Relaxed structures: amorphous Si89B11 oxynitride with 10% N

A learned potential made each cell by melting and quenching, and DFT then relaxed it at 0 K.

A cell of the glass, with its volume free (B4N6O57Si30), relaxed in r2SCAN+rVV10:
97
Lattice="11.193 0 0 0 11.193 0 0 0 11.193" pbc="T T T"
Si 6.211 2.216 0.205
O 5.702 3.731 0.269
O 5.491 6.437 0.416
Si 6.936 9.404 0.416
O 5.336 9.054 0.599
Si 2.292 1.065 0.725
O 0.683 1.102 0.884
Si 10.546 1.997 1.123
Si 7.9 0.276 1.188
Si 5.404 5.002 1.173
Si 2.401 5.884 1.241
Si 4.775 7.656 1.238
O 3.14 7.39 1.266
O 9.371 0.895 1.365
O 3.158 11.017 1.351
O 2.788 2.396 1.528
N 3.774 4.881 1.571
N 6.662 1.383 1.656
N 7.811 9.842 1.833
O 10.677 3.044 2.359
Si 2.844 3.751 2.418
N 1.511 4.868 2.39
O 6.448 4.974 2.426
O 9.332 7.985 2.505
O 5.465 7.597 2.721
B 8.738 9.197 2.712
Si 3.532 10.918 2.92
Si 0.036 4.398 3.097
O 10.193 5.636 3.089
Si 6.172 1.358 3.272
O 4.716 0.695 3.401
O 3.93 9.457 3.454
O 2.141 0.151 3.569
Si 9.898 7.083 3.749
O 6.044 2.836 3.847
O 3.244 3.346 3.938
Si 6.354 4.403 3.935
O 9.011 9.818 3.915
Si 5.154 8.554 3.989
O 7.269 0.611 4.201
O 0.042 7.681 4.463
O 6.437 9.37 4.512
O 0.262 3.993 4.667
Si 7.709 10.347 4.735
O 7.72 4.634 4.766
N 4.97 4.944 4.8
B 4.111 3.76 4.927
O 8.736 7.001 4.886
O 0.503 1.381 4.991
Si 1.602 0.213 5.067
O 4.647 7.657 5.208
O 1.021 9.975 5.446
Si 0.379 2.807 5.745
Si 8.062 5.844 5.797
Si 0.505 8.497 5.795
Si 5.056 6.243 5.896
O 4.205 3.002 6.048
O 2.796 0.665 6.072
O 8.206 10.349 6.258
O 6.622 6.359 6.381
O 1.737 7.704 6.488
O 10.213 2.606 6.624
O 10.385 8.705 6.748
Si 3.116 2.084 6.811
N 1.654 2.998 6.914
O 9.118 5.385 6.942
O 3.923 6.149 7.056
Si 9.407 9.903 7.258
O 10.352 0.003 7.517
Si 2.888 7.311 7.57
Si 10.284 1.567 7.88
O 3.734 8.607 8.044
O 3.791 1.734 8.228
B 1.163 3.091 8.303
Si 9.238 5.691 8.545
O 6.058 8.674 8.621
B 4.802 9.268 8.59
O 8.643 9.414 8.586
O 8.162 6.872 8.716
O 9.003 1.839 8.786
O 0.388 2.048 8.751
O 2.108 6.705 8.834
O 1.413 4.144 9.125
O 10.756 6.022 9.059
Si 7.577 8.315 9.106
O 4.577 10.528 9.085
O 8.748 4.408 9.391
Si 4.05 0.801 9.521
Si 1.096 5.68 9.537
Si 8.917 2.924 9.976
O 2.651 0.916 10.349
O 5.162 1.443 10.48
O 7.648 2.385 10.741
O 7.604 8.26 10.721
O 7.272 10.881 10.948
O 10.167 2.882 11.009
O 1.433 5.856 11.119

A cell of the glass, with its volume free (B3N7O58Si32), relaxed in r2SCAN+rVV10:
100
Lattice="11.1416 0 0 0 11.1416 0 0 0 11.1416" pbc="T T T"
O 0.828 1.257 0.018
Si 2.705 4.084 0.113
Si 9.262 4.428 0.435
O 1.108 4.085 0.536
Si 1.94 0.225 0.586
O 7.689 4.115 0.674
Si 6.616 2.903 0.848
O 3.306 5.438 0.814
O 1.378 9.876 0.779
O 8.173 7.551 0.917
Si 9.2 8.848 0.879
O 7.41 1.505 1.117
O 3.29 2.899 1.139
Si 8.628 0.506 1.294
O 4.855 0.874 1.307
O 1.64 7.37 1.351
O 8.29 10.081 1.445
O 10.107 4.715 1.812
O 10.484 8.694 1.828
Si 0.962 8.725 1.86
Si 0.523 4.203 2.027
Si 2.606 6.236 2.046
O 2.391 0.66 2.077
Si 3.661 1.681 2.12
O 5.812 3.262 2.227
O 9.596 1.07 2.44
O 0.508 2.726 2.74
O 1.508 5.226 2.816
N 3.711 6.916 3.084
O 1.38 8.949 3.419
Si 10.642 1.693 3.487
O 8.024 3.511 3.518
O 6.185 5.505 3.481
Si 6.461 3.91 3.556
O 3.989 1.929 3.674
Si 5.104 6.656 3.757
O 0.12 0.378 4.218
B 8.985 3.629 4.485
O 9.935 2.658 4.588
B 3.546 1.533 4.908
Si 1.062 8.511 4.946
O 5.9 3.402 4.986
O 5.693 7.477 5.023
O 2.27 1.205 5.145
O 10.577 8.546 5.104
O 8.981 4.702 5.314
O 1.688 7.076 5.391
Si 1.115 0.165 5.495
O 7.014 1.12 5.698
O 8.234 9.826 5.671
O 4.4 1.502 5.963
O 8.545 7.238 5.97
N 1.659 9.75 6.002
Si 5.842 2.209 6.062
Si 9.303 8.651 6.085
O 4.093 6.017 6.309
Si 8.367 5.7 6.407
Si 5.59 6.637 6.441
O 6.752 5.511 6.546
Si 7.374 10.897 6.516
Si 2.568 6.519 6.656
O 0.233 0.653 6.764
O 5.987 10.33 7.124
O 9.629 2.591 7.183
O 1.878 5.257 7.324
Si 0.009 2.033 7.509
O 5.974 2.693 7.611
O 1.375 2.789 7.607
O 2.654 7.795 7.649
O 9.712 8.962 7.617
O 5.694 7.602 7.701
Si 2.154 9.335 7.653
O 8.32 0.256 7.758
O 9.128 5.411 7.785
O 3.471 10.186 8.111
Si 8.865 1.654 8.275
Si 1.721 4.154 8.519
Si 5.059 10.321 8.478
O 11.011 7.002 8.707
O 0.888 9.429 8.734
B 6.186 7.967 8.921
Si 10.619 8.574 8.918
O 10.437 1.443 9.006
O 0.145 4.402 9.012
Si 10.234 5.596 8.953
Si 6.168 2.136 9.137
O 7.818 2.299 9.276
N 5.413 0.596 9.365
O 5.647 9.111 9.439
O 7.182 7.237 9.513
N 2.872 3.91 9.635
N 9.577 8.571 10.315
N 9.323 5.683 10.406
Si 8.473 7.173 10.494
N 5.561 2.667 10.649
O 3.151 0.45 10.659
Si 10.523 1.624 10.677
Si 4.646 1.128 10.826
O 9.484 0.467 11.049
O 9.904 3.041 11.004

A cell of the glass, with its volume free (B4N6O57Si30), relaxed in r2SCAN+rVV10:
97
Lattice="10.7946 0 0 0 10.7946 0 0 0 10.7946" pbc="T T T"
Si 2.638 1.068 0.201
Si 8.864 2.527 0.303
O 3.21 8 0.258
O 9.543 1.088 0.567
O 3.32 2.478 0.631
O 7.842 7.358 0.619
O 3.521 10.604 0.631
N 5.697 9.007 0.686
O 7.338 2.425 0.809
O 1.238 0.782 0.906
O 9.593 3.642 1.258
N 2.093 6.541 1.593
Si 10.657 0.762 1.705
B 3.03 7.62 1.663
Si 3.903 2.737 2.108
O 1.189 4.124 2.249
O 5.851 6.565 2.24
Si 7.353 7.236 2.164
O 5.326 1.997 2.335
Si 6.813 2.602 2.321
N 3.922 4.442 2.408
O 10.336 10.167 2.44
Si 10.517 3.513 2.589
O 6.613 4.167 2.642
Si 2.353 5.167 2.623
O 3.525 8.214 2.731
O 7.529 8.74 2.741
O 10.675 1.923 2.849
Si 5.399 5.185 2.956
O 2.931 1.858 3.065
O 8.328 6.296 3.103
O 7.833 2.01 3.43
B 10.693 9.35 3.485
O 1.224 9.084 3.699
O 9.87 4.304 3.831
Si 2.772 8.834 4.049
O 2.298 5.591 4.174
O 9.717 8.779 4.241
Si 8.099 9.052 4.203
O 3.585 10.214 4.236
Si 3.304 1.013 4.378
Si 8.801 5.402 4.367
O 5.281 5.488 4.55
O 7.856 10.556 4.681
Si 8.064 1.334 4.892
O 4.554 1.729 5.085
O 7.176 8.088 5.123
O 7.618 4.626 5.179
O 1.977 1.132 5.26
O 2.853 7.817 5.319
O 9.509 6.329 5.502
O 9.49 1.622 5.619
Si 2.466 6.259 5.636
Si 6.198 5.07 5.84
O 6.996 1.83 5.969
Si 5.474 2.054 6.378
O 1.093 5.946 6.409
O 0.191 10.328 6.384
Si 1.606 0.331 6.603
N 5.396 3.751 6.707
O 3.531 5.649 6.683
Si 6.672 8.096 6.658
Si 10.351 6.04 6.842
Si 10.115 0.869 6.921
O 5.384 9.111 6.854
N 6.385 6.395 6.957
O 2.892 10.269 7.067
O 7.962 8.732 7.432
O 5.046 0.931 7.509
N 0.789 1.579 7.521
O 9.73 4.682 7.53
Si 4.121 4.461 7.627
Si 4.438 10.196 7.632
O 8.915 0.395 7.908
O 2.971 3.365 7.945
O 10.348 7.16 8.001
Si 8.645 9.705 8.531
Si 1.782 2.432 8.581
Si 6.312 6.012 8.636
O 4.913 5.166 8.892
Si 9.114 4.552 9.039
B 10.711 8.032 8.976
O 10.122 9.238 9.022
O 7.656 5.229 9.135
O 4.261 9.655 9.133
O 6.291 7.45 9.33
O 2.502 1.231 9.402
O 8.924 3.024 9.558
O 0.912 3.358 9.582
B 0.785 4.685 9.828
O 7.724 9.623 9.835
O 10.328 5.234 9.949
O 1.939 5.454 9.924
O 0.865 7.812 9.962
Si 6.881 8.405 10.547
Si 1.906 6.869 10.704
Si 4.353 9.417 10.733

A cell of the glass, with its volume free (B4N6O57Si30), relaxed in r2SCAN+rVV10:
97
Lattice="11.3352 0 0 0 11.3352 0 0 0 11.3352" pbc="T T T"
O 2.173 7.269 0.194
O 9.591 0.931 0.309
O 0.687 1.81 0.265
O 3.123 1.188 0.643
O 4.111 3.314 0.568
O 2.939 9.742 0.703
B 5.455 3.534 0.761
Si 9.317 10.774 0.908
O 5.452 10.373 1.079
Si 1.744 1.433 1.439
Si 2.475 8.336 1.377
O 7.929 10.737 1.701
O 5.818 4.173 1.878
O 10.481 10.276 1.904
O 3.753 7.711 2.132
O 1.437 0.067 2.199
O 1.225 8.714 2.312
Si 6.553 10.208 2.343
O 1.951 2.564 2.573
O 6.382 8.619 2.599
Si 0.564 10.153 2.679
O 8.065 4.824 3.001
Si 6.425 4.979 3.132
Si 5.039 7.836 3.083
O 5.562 6.333 3.211
O 0.078 3.581 4
O 10.667 6.13 4.036
N 6.713 10.927 3.991
N 8.2 2.286 4.117
Si 1.5 2.805 4.104
O 9.786 8.619 4.06
O 4.441 8.871 4.218
Si 7.971 0.766 4.407
Si 8.07 3.881 4.402
N 0.436 10.296 4.382
O 9.302 11.211 4.495
O 7.979 6.933 4.616
O 6.453 4.312 4.653
Si 9.6 7.156 4.696
O 1.283 1.443 4.913
Si 10.862 4.763 4.936
Si 10.202 9.96 4.856
O 2.566 3.643 5.006
O 2.872 10.716 5.28
Si 1.372 11.271 5.423
N 9.251 4.527 5.547
Si 3.948 9.592 5.577
Si 6.627 10.334 5.636
O 3.083 6.067 5.722
O 5.556 7.112 5.689
Si 7.12 7.298 5.946
O 0.657 4.953 6.13
O 7.329 8.941 6.109
Si 2.279 4.734 6.184
O 7.451 0.336 6.307
O 5.169 10.395 6.277
N 9.893 7.05 6.435
O 10.171 9.686 6.436
Si 4.175 6.951 6.505
O 3.523 8.443 6.634
Si 9.08 5.59 6.905
O 0.951 11.261 6.997
O 7.572 6.232 7.115
Si 10.561 8.353 7.281
O 0.812 8.046 7.393
O 8.972 2.114 7.664
O 2.863 4.379 7.687
Si 7.875 0.926 7.853
O 4.664 6.261 7.86
O 9.735 4.763 8.14
B 1.657 8.37 8.419
Si 4.093 4.958 8.638
O 8.484 10.99 8.637
Si 1.157 11.103 8.603
O 6.619 1.543 8.697
Si 9.255 3.335 8.753
O 5.257 3.866 8.81
O 10.063 8.819 8.759
O 2.463 7.418 8.94
O 2.409 0.702 9.044
O 1.645 9.607 8.976
O 7.822 3.712 9.359
Si 9.715 10.258 9.429
N 11.057 0.078 9.528
Si 6.392 2.968 9.533
B 3.613 0.583 9.673
O 10.326 2.755 9.823
O 4.2 1.799 10.032
O 4.263 10.763 9.99
O 3.735 5.597 10.106
Si 3.271 7.149 10.326
Si 10.779 1.422 10.636
O 4.484 8.245 10.661
O 9.237 9.841 10.922
O 6.316 2.99 11.166
B 3.812 2.144 11.294
Si 4.376 9.795 11.289

A cell of the glass, with its volume free (B4N6O57Si30), relaxed in r2SCAN+rVV10:
97
Lattice="11.2386 0 0 0 11.2386 0 0 0 11.2386" pbc="T T T"
O 0.692 1.085 0.205
O 3.825 6.359 0.189
O 10.478 4.156 0.328
O 8.854 6.208 0.36
Si 7.742 7.383 0.43
O 6.508 2.581 0.693
O 8.052 10.814 0.744
Si 1.375 10.893 0.692
Si 4.267 0.796 0.788
Si 5.147 3.495 0.96
N 3.059 10.83 1
O 3.934 2.391 1.074
Si 3.631 7.174 1.587
O 2.384 8.276 1.645
Si 0.017 1.282 1.724
O 4.728 8.45 1.678
O 5.397 0.288 1.847
Si 10.919 4.187 1.882
O 9.689 1.079 2.023
O 7.664 7.899 1.961
Si 3.482 9.492 2.011
O 5.352 4.577 2.128
O 0.422 2.774 2.225
O 0.54 5.544 2.155
O 0.704 11.081 2.209
Si 8.571 11.159 2.231
B 6.157 0.988 2.752
O 9.608 4.32 2.852
O 10.039 7.478 2.897
O 7.388 0.567 3.106
N 3.569 6.242 3.075
O 9.043 9.849 3.058
Si 8.663 8.271 3.181
O 5.659 2.105 3.347
Si 0.019 6.549 3.351
Si 4.906 5.255 3.531
O 3.551 9.865 3.589
O 1.232 7.445 3.897
B 9.583 4.82 4.137
O 6.019 6.198 4.223
Si 2.579 6.715 4.422
O 4.624 4.061 4.603
N 10.748 5.533 4.649
O 8.01 7.831 4.613
Si 5.43 2.671 4.842
O 8.394 4.72 4.79
O 5.67 8.78 4.824
Si 4.113 9.187 4.96
Si 6.512 7.433 5.15
O 2.101 5.405 5.282
O 3.327 7.818 5.342
O 4.599 1.532 5.588
O 6.762 2.905 5.724
O 1.101 10.978 5.831
O 9.441 2.674 5.98
Si 8.163 3.648 5.974
Si 0.603 5.397 5.98
O 3.972 10.246 6.146
O 0.703 2.006 6.183
B 1.523 0.969 6.361
O 10.875 8.839 6.373
Si 4.116 0.499 6.714
O 6.235 7.032 6.732
Si 11.149 10.361 6.695
Si 10.732 2.735 7.011
O 0.063 4.261 6.974
O 0.769 6.655 7.016
O 9.758 11.159 6.959
O 2.65 1.044 7.117
O 9.404 6.881 7.172
O 8.143 4.464 7.371
Si 10.812 7.618 7.439
O 5.137 0.446 7.941
Si 8.71 5.772 8.113
B 6.195 6.686 8.079
O 0.44 10.619 8.326
Si 10.053 0.548 8.486
N 10.366 2.124 8.52
O 7.381 6.455 8.739
O 5.075 6.508 8.889
O 10.966 8.209 8.964
Si 5.875 0.672 9.337
O 6.63 2.114 9.295
O 9.809 5.471 9.267
Si 11.1 9.688 9.605
O 6.967 10.74 9.582
N 9.656 10.635 9.724
Si 6.734 3.255 10.434
O 8.149 3.949 10.364
O 4.765 0.665 10.5
Si 5.142 5.999 10.483
Si 8.187 10.2 10.503
N 5.359 4.303 10.65
Si 9.356 4.944 10.727
O 8.192 8.591 10.67
O 0.818 9.74 10.904
O 6.315 6.818 11.231

A cell of the glass, with its volume free (B3N7O58Si32), relaxed in r2SCAN+rVV10:
100
Lattice="11.0888 0 0 0 11.0888 0 0 0 11.0888" pbc="T T T"
Si 4.814 6.091 0.039
O 8.454 9.426 0.163
O 4.058 4.663 0.318
Si 9.707 8.428 0.274
O 5.86 9.094 0.441
Si 2.656 3.898 0.48
O 1.534 5.057 0.547
Si 7.081 10.149 0.587
O 3.261 9.314 0.888
O 8.208 1.726 1.211
Si 6.96 2.776 1.204
Si 0.059 4.877 1.193
Si 2.602 10.754 1.22
O 4.558 6.989 1.373
Si 4.618 8.595 1.371
O 2.44 3.041 1.883
O 7.627 4.066 1.908
N 10.421 8.587 1.87
O 1.188 10.512 1.896
O 10.828 6.212 2.01
O 3.588 0.575 2.147
O 5.669 2.229 2.055
O 11.045 3.597 2.149
N 7.163 10.663 2.25
B 0.09 7.477 2.346
O 9.744 0.054 2.488
Si 8.352 0.838 2.546
Si 10.943 10.071 2.638
O 4.92 9.092 2.865
Si 4.645 1.418 3.05
Si 1.185 2.946 2.972
O 1.13 7.728 3.233
O 0.606 1.511 3.445
Si 6.073 10.061 3.433
Si 8.03 3.791 3.461
N 8.215 2.091 3.809
O 9.354 4.597 3.946
O 5.386 0.323 3.999
O 4.016 2.431 4.136
O 6.767 4.403 4.236
O 8.422 7.027 4.258
O 0.206 10.209 4.271
N 1.618 3.691 4.438
B 0.989 7.334 4.537
O 6.771 9.123 4.539
Si 0.202 0.675 4.794
O 4.177 4.958 4.767
Si 9.523 5.964 4.807
Si 3.272 3.635 4.92
O 11.004 6.556 4.856
Si 7.222 7.699 5.129
Si 5.717 5.021 5.261
O 6.063 6.594 5.434
O 9.838 0.917 5.48
Si 8.463 1.749 5.497
O 1.881 7.718 5.477
O 7.25 0.778 5.939
O 1.152 1.357 5.932
Si 1.27 2.992 6.032
O 9.239 5.565 6.349
O 2.817 3.326 6.497
O 5.776 3.952 6.506
O 7.878 8.097 6.513
N 8.403 3.04 6.693
O 2.621 9.944 6.745
O 0.008 3.642 6.823
Si 2.141 8.398 6.907
O 4.962 11.066 6.959
Si 9.6 4.217 7.172
Si 6.49 0.363 7.293
Si 6.863 3.256 7.5
O 3.425 7.612 7.568
O 0.726 8.539 7.736
Si 3.618 10.683 7.777
Si 7.588 8.658 7.971
O 7.308 10.254 7.998
N 6.464 1.777 8.289
O 2.874 0.886 8.429
O 6.15 7.981 8.45
O 6.918 4.445 8.61
O 9.089 8.384 8.568
O 9.4 4.669 8.721
Si 4.515 8.049 8.737
Si 10.704 8.142 8.838
O 4.107 9.632 8.95
O 11.007 6.55 9.072
B 6.642 5.035 9.721
Si 9.897 5.701 9.901
O 4.162 7.036 9.942
Si 3.007 1.432 9.95
Si 6.13 1.542 9.953
O 4.575 1.393 10.294
O 2.452 2.923 10.273
O 10.874 8.882 10.287
O 6.831 0.234 10.579
O 6.596 2.896 10.733
N 6.398 5.772 10.744
O 2.254 0.417 10.931
O 9.246 6.916 10.855
O 10.187 4.598 11.034
